Relaxed structures: amorphous Hf62Si38 oxynitride with 37% N

A learned potential made each cell by melting and quenching, and DFT then relaxed it at 0 K.

A cell of the glass, with its volume free (Hf24N24O40Si14), relaxed in r2SCAN+rVV10:
102
Lattice="10.666 0 0 0 10.666 0 0 0 10.666" pbc="T T T"
N 8.254 6.984 0.037
N 0.167 8.325 0.045
O 1.002 0.723 0.201
Hf 1.207 2.832 0.247
Si 9.121 8.447 0.491
Hf 1.16 6.369 0.664
Hf 1.855 9.584 0.661
Hf 6.662 2.82 0.783
Hf 6.305 7.084 0.942
Si 4.231 1.078 1.032
Hf 9.143 4.983 1.031
O 6.202 8.973 1.392
N 5.877 0.952 1.476
N 3.064 2.269 1.524
O 2.574 7.831 1.523
Hf 3.877 4.261 1.605
O 8.358 3.219 1.738
O 3.477 10.441 1.692
N 0.206 3.731 1.994
O 10.315 6.326 2.159
N 8.839 8.793 2.194
N 4.784 6.292 2.265
O 9.537 0.896 2.384
N 5.641 3.698 2.386
O 2.232 5.668 2.452
O 7.605 6.046 2.49
O 1.177 10.127 2.623
Si 3.297 6.969 2.721
Hf 9.555 2.63 3.238
Hf 6.738 9.98 3.227
Hf 2.467 0.833 3.28
Hf 10.032 9.987 3.417
Hf 9.075 7.189 3.481
Hf 1.28 4.292 3.74
Hf 6.203 5.107 3.679
O 1.185 2.208 3.815
O 3.344 4.015 3.815
O 0.292 8.143 4.139
O 7.857 3.757 4.198
N 7.301 1.043 4.329
N 3.085 7.552 4.334
N 5.157 9.399 4.376
O 4.076 1.553 4.545
N 8.107 9.014 4.673
O 10.298 3.941 4.886
O 5.614 6.618 4.904
Si 7.041 2.575 4.963
Si 3.963 3.122 5.005
Si 1.514 7.566 5.077
Si 4.642 7.894 5.09
O 2.455 10.432 5.119
O 10.151 0.34 5.202
O 1.18 5.951 5.254
N 5.562 3.523 5.404
N 8.925 6.57 5.468
Hf 4.434 10.643 5.887
Si 8.449 8.062 6.098
Hf 8.29 0.282 6.183
O 2.92 3.344 6.217
Hf 10.153 5.282 6.399
O 1.363 8.334 6.541
N 7.43 2.319 6.635
Hf 1.023 10.652 6.559
O 0.856 1.942 6.815
N 4.543 8.356 6.792
O 6.421 10.251 6.814
O 9.319 9.159 6.957
Si 5.973 3.12 7.089
O 7.241 7.687 7.271
Si 1.873 2.992 7.441
O 3.141 0.225 7.536
O 4.888 1.933 7.555
Si 6.062 8.836 7.558
O 8.918 4.513 7.724
O 1.233 4.496 7.827
O 9.219 0.995 7.88
N 6.32 4.355 8.137
O 9.734 6.774 8.074
O 3.776 5.126 8.334
Hf 0.46 8.069 8.542
O 0.612 10.111 8.475
Si 3.679 1.366 8.616
Hf 8.372 2.762 8.612
Hf 7.911 5.998 8.831
N 2.489 2.493 8.921
Hf 3.974 7.792 8.858
Si 2.272 5.17 9.012
N 1.975 6.819 9.142
N 5.654 9.075 9.143
Si 5.149 4.879 9.228
Hf 9.971 0.435 9.69
O 2.904 9.162 9.736
N 7.209 1.628 9.788
O 10.1 2.511 9.845
N 5.527 6.443 9.773
O 4.342 0.858 10.024
O 7.84 4.388 10.195
O 10.477 5.274 10.322
N 8.539 9.813 10.328
Hf 6.571 10.445 10.408
O 5.013 3.828 10.488
N 2.344 4.672 10.647

A cell of the glass, with its volume free (Hf22N22O39Si14), relaxed in r2SCAN+rVV10:
97
Lattice="10.7301 0 0 0 10.7301 0 0 0 10.7301" pbc="T T T"
N 0.787 0.771 0.061
O 7.342 2.028 0.067
N 8.737 7.613 0.224
Si 8.318 9.216 0.345
Si 0.228 9.953 0.326
Hf 1.244 4.771 0.362
Hf 7.28 6.282 0.458
Hf 3.469 9.784 0.474
N 5.015 3.365 0.677
O 3.201 5.45 0.758
N 7.78 4.297 1.009
O 1.416 9.085 1.133
Si 6.594 3.055 1.151
O 9.57 9.967 1.189
O 1.923 2.907 1.295
O 10.354 5.259 1.411
N 5.035 10.707 1.394
N 4.026 8.038 1.528
Si 1.233 1.412 1.598
O 7.343 9.349 1.68
O 2.636 0.581 1.842
Si 3.413 6.506 1.991
Hf 4.083 1.981 2.067
Si 9.107 4.529 2.124
O 6.517 6.883 2.249
O 9.554 3.004 2.293
O 1.819 6.781 2.411
O 6.217 2.252 2.65
Hf 5.607 8.82 2.601
Si 1.479 8.339 2.671
N 0.269 1.017 2.93
O 4 5.644 3.247
O 10.698 8.628 3.186
Hf 8.849 9.551 3.258
N 8.308 0.803 3.409
Si 9.609 1.883 3.441
O 8.529 5.271 3.415
N 2.436 9.16 3.815
Si 6.767 1.209 3.898
O 3.523 2.281 3.976
O 5.918 10.51 4.055
Hf 7.11 6.364 4.264
O 5.23 7.73 4.431
N 7.703 8.332 4.406
Hf 0.809 10.396 4.464
O 9.588 2.639 4.872
Hf 4.006 5.766 5.225
O 9.749 9.868 5.15
O 6.639 2.056 5.263
Si 2.84 8.83 5.468
O 0.998 1.283 5.586
O 5.923 5.349 5.703
Hf 2.731 2.352 5.822
O 2.948 7.271 5.829
Hf 5.847 9.114 5.769
O 8.213 6.342 6.059
O 1.447 9.383 6.137
N 2.921 4.346 6.221
N 4.031 9.818 6.2
Hf 8.864 8.27 6.285
Hf 10.062 2.123 6.712
O 7.486 9.737 6.841
O 4.315 1.965 6.992
Hf 6.276 2.595 7.134
O 5.627 7.66 7.361
O 10.46 8.033 7.435
N 0.894 3.109 7.509
Si 1.915 4.463 7.625
O 8.352 2.981 7.747
O 1.295 5.981 7.686
N 9.522 0.401 7.813
Hf 7.012 6.007 7.776
Hf 0.594 9.876 7.927
Hf 3.967 0.145 8.008
N 2.011 0.645 7.977
O 8.12 7.698 8.148
N 6.395 0.901 8.218
Si 7.897 10.671 8.192
O 5.836 4.224 8.331
O 2.019 8.624 8.74
Si 2.03 7.006 8.778
N 3.631 6.608 8.923
Si 4.921 7.723 8.934
N 2.582 4.062 9.236
Hf 9.723 7.109 9.227
N 8.517 5.392 9.26
Hf 1.729 2.083 9.356
N 4.7 9.366 9.467
Hf 8.756 3.479 9.728
N 5.957 6.575 9.735
O 10.481 9.182 9.734
Hf 4.432 4.804 9.813
N 7.688 10.063 9.793
O 3.772 1.068 9.932
O 0.964 6.533 10.027
O 10.704 3.413 10.111
Hf 6.017 0.44 10.302

A cell of the glass, with its volume free (Hf23N24O40Si15), relaxed in r2SCAN+rVV10:
102
Lattice="10.8962 0 0 0 10.8962 0 0 0 10.8962" pbc="T T T"
Si 2.816 2.276 0.01
Si 8.91 9.015 0.058
O 2.001 0.809 0.175
N 3.912 9.766 0.212
N 4.454 1.893 0.354
O 0.969 5.06 0.397
O 10.135 7.973 0.541
O 2.509 7.361 0.624
Si 4.808 0.204 0.805
O 7.339 4.317 0.77
Hf 7.958 0.45 1.028
Hf 5.779 5.759 0.963
O 9.076 2.266 1.103
Si 3.615 8.4 1.16
N 7.752 9.18 1.221
Hf 2.727 5.431 1.346
Hf 0.322 2.921 1.48
N 2.431 3.111 1.456
N 5.008 7.552 1.684
Si 7.828 3.137 1.805
O 4.71 4.532 2.214
N 6.753 1.937 2.262
Hf 2.195 0.199 2.524
N 4.578 0.35 2.492
O 2.966 9.076 2.525
Hf 4.314 2.559 2.623
N 0.318 1.309 2.685
Si 8.109 9.209 2.859
O 8.559 3.871 3.036
N 8.828 10.731 2.995
O 0.338 3.97 3.19
O 6.882 6.598 3.201
Si 5.616 7.787 3.235
O 2.325 6.075 3.252
O 6.516 9.228 3.47
Si 10.453 0.05 3.601
O 8.88 8.097 3.718
Hf 6.32 0.586 3.79
N 0.981 9.995 3.803
N 2.711 1.622 3.951
O 0.419 7.43 4.083
Hf 2.139 8.21 4.149
Hf 0.695 5.54 4.407
Si 8.094 6.845 4.351
N 4.589 7.537 4.522
Si 8.826 4.027 4.615
N 5.16 2.054 4.706
Hf 0.859 2.402 4.657
N 9.121 5.646 4.894
O 10.249 0.855 5.059
O 7.606 3.195 5.373
O 1.781 4.144 5.521
N 7.362 0.255 5.563
N 10.046 3.387 5.628
O 7.107 7.274 5.62
Si 5.454 6.786 5.74
Hf 3.538 1.163 5.779
O 5.49 5.165 5.862
Hf 8.81 1.591 6.247
O 2.612 8.114 6.216
Hf 5.785 3.275 6.27
O 0.404 6.324 6.364
N 4.601 10.223 6.379
O 1.675 1.766 6.52
Si 6.26 10.765 6.813
O 9.206 8.607 6.938
O 3.986 2.771 6.962
Si 4.01 8.691 7.039
Hf 9.848 4.98 7.082
N 5.211 7.431 7.324
O 6.306 1.446 7.492
Hf 2.181 3.534 7.526
O 8.09 5.769 7.742
Hf 7.551 7.86 7.711
O 9.505 0.653 7.847
O 3.158 5.45 7.754
Hf 1.667 6.834 7.769
O 6.823 9.73 7.919
O 8.965 3.291 8.111
N 0.705 4.829 8.353
Hf 10.025 9.647 8.407
O 3.181 8.576 8.497
O 0.974 10.217 8.547
O 5.855 3.873 8.551
O 4.071 0.613 8.798
Hf 4.867 5.685 8.827
O 0.289 7.577 9.03
Hf 5.547 1.854 9.434
O 2.737 2.937 9.421
Hf 7.808 4.51 9.497
N 8.691 8.152 9.485
Hf 2.715 10.339 9.507
Hf 9.428 1.737 9.57
Si 0.185 4.522 9.947
O 6.609 6.138 9.893
O 7.525 2.338 9.959
N 9.611 5.448 10.029
Si 9.968 7.092 10.042
N 0.013 2.873 10.255
N 9.316 10.645 10.411
N 4.183 5.46 10.667
O 6.23 0.238 10.813

A cell of the glass, with its volume free (Hf24N24O40Si14), relaxed in r2SCAN+rVV10:
102
Lattice="10.7196 0 0 0 10.7196 0 0 0 10.7196" pbc="T T T"
Si 8.368 10.016 0.006
O 6.053 6.655 0.129
O 4.942 1.518 0.22
O 9.969 9.847 0.348
O 2.093 1.389 0.438
Hf 3.565 10.481 0.404
O 2.566 6.653 0.452
O 9.645 1.759 0.854
Hf 7.017 4.832 0.951
N 9.201 4.526 1.189
O 1.697 9.595 1.241
Hf 0.384 0.514 1.321
Hf 6.282 8.434 1.254
O 7.205 10.455 1.255
O 7.298 2.745 1.355
Hf 3.073 3.004 1.602
Si 8.92 2.906 1.665
N 4.117 5.023 1.665
N 0.165 7.087 1.694
O 4.243 8.798 1.723
Si 2.605 5.857 1.898
Hf 5.946 1.293 2.03
N 1.607 4.485 2.122
N 4.014 0.532 2.391
O 7.792 8.01 2.426
Hf 10.506 5.337 2.614
O 1.86 1.876 3.027
O 4.752 2.936 2.954
O 6.93 4.714 3.01
O 5.432 7.03 2.954
Hf 0.975 8.516 2.992
O 10.525 10.422 2.972
Si 4.143 8.01 3.146
O 9.241 2.945 3.245
N 2.722 7.011 3.321
Si 2.807 0.6 3.549
Hf 5.07 5.072 3.641
O 2.009 10.023 4.062
N 6.564 1.346 4.154
O 9.266 5.955 4.181
Hf 8.651 8.03 4.153
O 4.439 8.938 4.434
O 8.528 10.128 4.63
Hf 7.856 3.284 4.669
N 10.655 8.341 4.655
O 3.306 4.134 4.772
Hf 4.928 2.306 5.038
O 3.153 1.224 5.082
O 0.156 1.679 5.1
N 0.782 4.949 5.07
Hf 10.619 10.438 5.069
Hf 1.549 2.989 5.238
Si 7.379 0.349 5.358
N 5.945 3.981 5.354
Hf 2.503 6.124 5.386
N 7.29 7.453 5.489
Si 9.963 5.416 5.613
N 4.589 6.254 5.841
O 9.137 4.051 5.892
Hf 5.467 8.287 5.988
O 8.081 1.694 6.095
N 6.488 10.171 6.456
Si 5.479 5.013 6.684
O 1.424 10.402 6.84
N 9.614 6.535 6.91
Si 7.859 6.795 6.924
O 1.588 7 6.875
O 4.794 1.77 7.015
O 9.65 10.635 6.975
Hf 3.389 0.256 7.067
O 1.895 2.709 7.191
N 7.086 5.291 7.252
N 4.294 9.218 7.527
Si 0.258 7.198 7.842
O 4.643 4.374 7.969
Si 0.19 10.252 7.95
Hf 8.762 1.626 8.09
N 7.031 7.724 8.116
O 9.324 3.689 8.465
Si 7.72 4.29 8.464
Hf 6.559 9.71 8.5
N 7.027 2.751 8.563
N 0.08 8.729 8.591
O 0.189 0.901 8.905
O 3.35 0.931 8.951
Hf 5.052 2.583 9.032
O 4.095 6.939 8.952
Si 3.986 8.538 9.058
Hf 1.732 2.312 9.161
N 8.019 0.202 9.33
N 0.51 6.37 9.324
N 8.004 5.507 9.733
Si 7.302 7.072 9.676
O 2.578 9.035 9.746
Hf 10.099 4.886 9.981
O 3.233 3.541 10.08
N 5.128 9.394 10.06
O 0.597 3.429 10.206
Hf 4.109 5.427 10.21
O 5.69 4.112 10.396
Hf 0.884 8.042 10.517
N 7.789 8.448 10.472

A cell of the glass, with its volume free (Hf22N22O39Si14), relaxed in r2SCAN+rVV10:
97
Lattice="10.7556 0 0 0 10.7556 0 0 0 10.7556" pbc="T T T"
Hf 3.633 5.288 0.118
Si 6.984 6.472 0.14
N 9.26 0.121 0.18
Hf 3.268 8.497 0.399
Si 10.613 1.117 0.525
O 1.583 4.928 0.484
N 5.677 5.414 0.501
Hf 0.016 9.079 0.473
Hf 4.687 1.012 0.627
N 7.284 2.968 0.797
O 4.55 3.15 0.893
N 10.034 2.602 1.041
O 10.1 5.526 1.109
O 6.46 0.267 1.223
Si 5.989 3.894 1.246
O 1.581 8.331 1.643
O 0.483 0.093 1.695
N 3.707 6.831 1.715
O 7.383 6.833 1.722
Hf 7.909 1.283 1.844
O 9.647 8.297 1.825
N 3.519 0.548 2.081
Hf 0.434 3.904 2.166
Hf 5.416 6.368 2.741
Hf 9.258 6.61 2.678
O 1.448 2.314 2.847
N 6.142 4.393 2.907
O 1.948 5.004 3.1
Si 2.952 1.587 3.225
Hf 2.189 7.166 3.192
O 9.638 4.442 3.33
O 8.96 0.382 3.477
N 6.736 1.845 3.569
Hf 0.202 0.461 3.797
N 3.916 2.944 3.784
Si 5.638 3.079 3.917
O 0.145 7.07 4.002
O 5.917 7.904 4.016
Si 3.059 4.411 4.197
O 4.064 5.714 4.201
O 3.184 8.342 4.3
N 8.17 6.418 4.507
O 2.306 0.89 4.603
Hf 8.071 4.346 4.615
Hf 7.26 0.313 4.888
Si 7.17 7.657 5.041
O 8.187 8.962 5.21
N 0.374 9.747 5.176
O 10.639 1.799 5.279
O 6.161 3.712 5.387
O 5.504 10.272 5.352
N 2.23 4.204 5.628
Hf 10.025 8.015 5.617
Hf 4.483 8.686 5.767
Hf 1.819 2.164 6.186
N 7.595 1.498 6.404
N 8.803 4.022 6.425
O 6.312 7.478 6.405
Si 1.238 9.874 6.65
O 2.746 9.168 6.759
O 3.794 6.872 6.998
Hf 9.539 1.872 7.052
O 3.596 2.646 7.194
Hf 3.291 4.849 7.238
Hf 6.824 3.175 7.342
N 9.455 6.785 7.339
Hf 10.42 4.932 7.438
N 0.413 8.594 7.445
N 1.507 0.549 7.521
O 0.47 3.067 7.458
O 5.474 4.921 7.66
O 1.565 5.844 7.751
O 5.069 8.93 8.1
O 9.409 0.23 8.154
Hf 5.532 6.837 8.18
Hf 2.269 7.759 8.273
Si 10.138 7.778 8.527
O 8.448 2.823 8.685
Si 4.049 2.483 8.775
O 5.665 2.471 8.828
Si 2.007 0.364 9.201
O 3.425 4.01 9.2
O 7.063 10.334 9.274
O 10.44 4.66 9.445
Si 8.673 10.375 9.428
O 9.27 8.802 9.502
Si 5.902 9.23 9.485
N 3.465 1.159 9.587
N 3.594 6.953 9.709
N 6.52 7.685 9.836
N 1.96 9.466 9.795
N 0.398 7.237 9.862
O 0.861 1.218 10.038
O 8.061 5.535 10.148
Hf 8.77 3.676 10.414
Si 0.32 5.708 10.518
O 4.813 9.677 10.636

A cell of the glass, with its volume free (Hf24N24O40Si14), relaxed in r2SCAN+rVV10:
102
Lattice="10.8492 0 0 0 10.8492 0 0 0 10.8492" pbc="T T T"
O 2.411 2.546 0.186
N 3.327 0.009 0.416
Si 8.173 0.208 0.362
N 7.883 4.345 0.393
Si 1.407 6.629 0.407
O 8.856 7.129 0.41
O 7.417 9.569 0.505
Si 3.717 1.597 0.71
O 10.618 2.76 0.857
O 4.964 4.645 0.861
O 4.668 8.593 0.878
N 0.373 5.456 1.136
O 2.262 7.594 1.444
Hf 4.389 6.579 1.466
Hf 9.091 5.557 1.592
O 0.828 10.725 1.629
O 8.477 0.601 1.934
Si 0.467 3.873 1.866
Hf 3.005 9.455 1.908
N 4.236 1.965 2.236
Hf 6.255 8.983 2.184
N 6.062 7.041 2.608
O 1.737 3.349 2.688
O 10.061 4.024 2.94
O 3.482 5.428 2.945
O 10.187 8.878 2.917
Si 0.334 10.14 3.087
N 4.72 10.189 3.11
Si 4.964 0.99 3.394
Hf 3.561 3.449 3.524
N 8.673 6.109 3.528
O 3.634 8.006 3.51
O 1.864 9.897 3.649
O 6.557 1.362 3.682
Hf 8.418 0.572 3.833
O 5.634 3.99 3.852
N 7.58 9.534 3.958
O 10.512 0.371 4.185
Hf 6.577 5.796 4.235
Hf 9.09 7.914 4.42
Hf 3.105 6.468 4.663
N 4.326 1.647 4.842
Hf 10.115 4.928 4.819
Hf 3.568 9.613 4.984
N 1.126 5.727 5.064
Hf 6.317 2.776 5.324
O 7.124 7.459 5.296
O 8.293 2.035 5.41
O 10.61 8.949 5.414
Si 6.783 9.028 5.408
O 2.997 3.829 5.482
O 4.847 6.037 5.534
O 2.5 8.088 5.782
N 7.255 4.632 5.96
N 5.343 9.643 6.047
N 9.594 6.525 6.085
O 2.448 10.846 6.185
Hf 0.436 10.597 6.29
Hf 0.627 7.346 6.46
Hf 3.425 1.93 6.684
N 10.436 3.886 6.711
O 7.73 9.494 6.692
Hf 1.639 4.445 6.849
O 1.382 2.102 6.948
O 5.197 3.155 6.98
Si 8.346 1.676 7.087
N 9.887 0.972 7.17
N 6.801 1.001 7.264
Hf 5.638 5.247 7.355
Si 6.364 10.213 7.377
Hf 8.735 5.188 7.501
Si 10.74 2.4 7.588
O 0.514 9.046 7.739
N 1.716 6.227 7.808
O 4.244 0.86 8.223
N 8.258 3.021 8.231
O 2.993 3.624 8.218
O 7.149 6.397 8.178
O 4.38 6.477 8.248
Si 2.934 6.807 8.847
Hf 6.085 2.173 8.911
N 5.922 9.537 8.879
O 9.752 5.842 9.12
O 8.905 8.376 9.086
N 2.845 8.506 9.089
O 0.03 2.509 9.213
Si 1.227 9 9.215
N 5.695 4.236 9.288
Hf 4.018 10.114 9.458
O 1.335 10.608 9.478
Hf 7.045 7.975 9.584
Si 9.773 7.273 9.899
Hf 3.637 4.023 10.036
Hf 8.925 2.749 10.227
N 0.508 7.795 10.251
N 7.353 1.419 10.368
O 4.706 2.18 10.417
N 2.783 5.954 10.4
O 9.68 0.512 10.583
Si 6.337 4.888 10.748
O 6.122 6.554 10.736
Hf 0.779 1.104 10.845
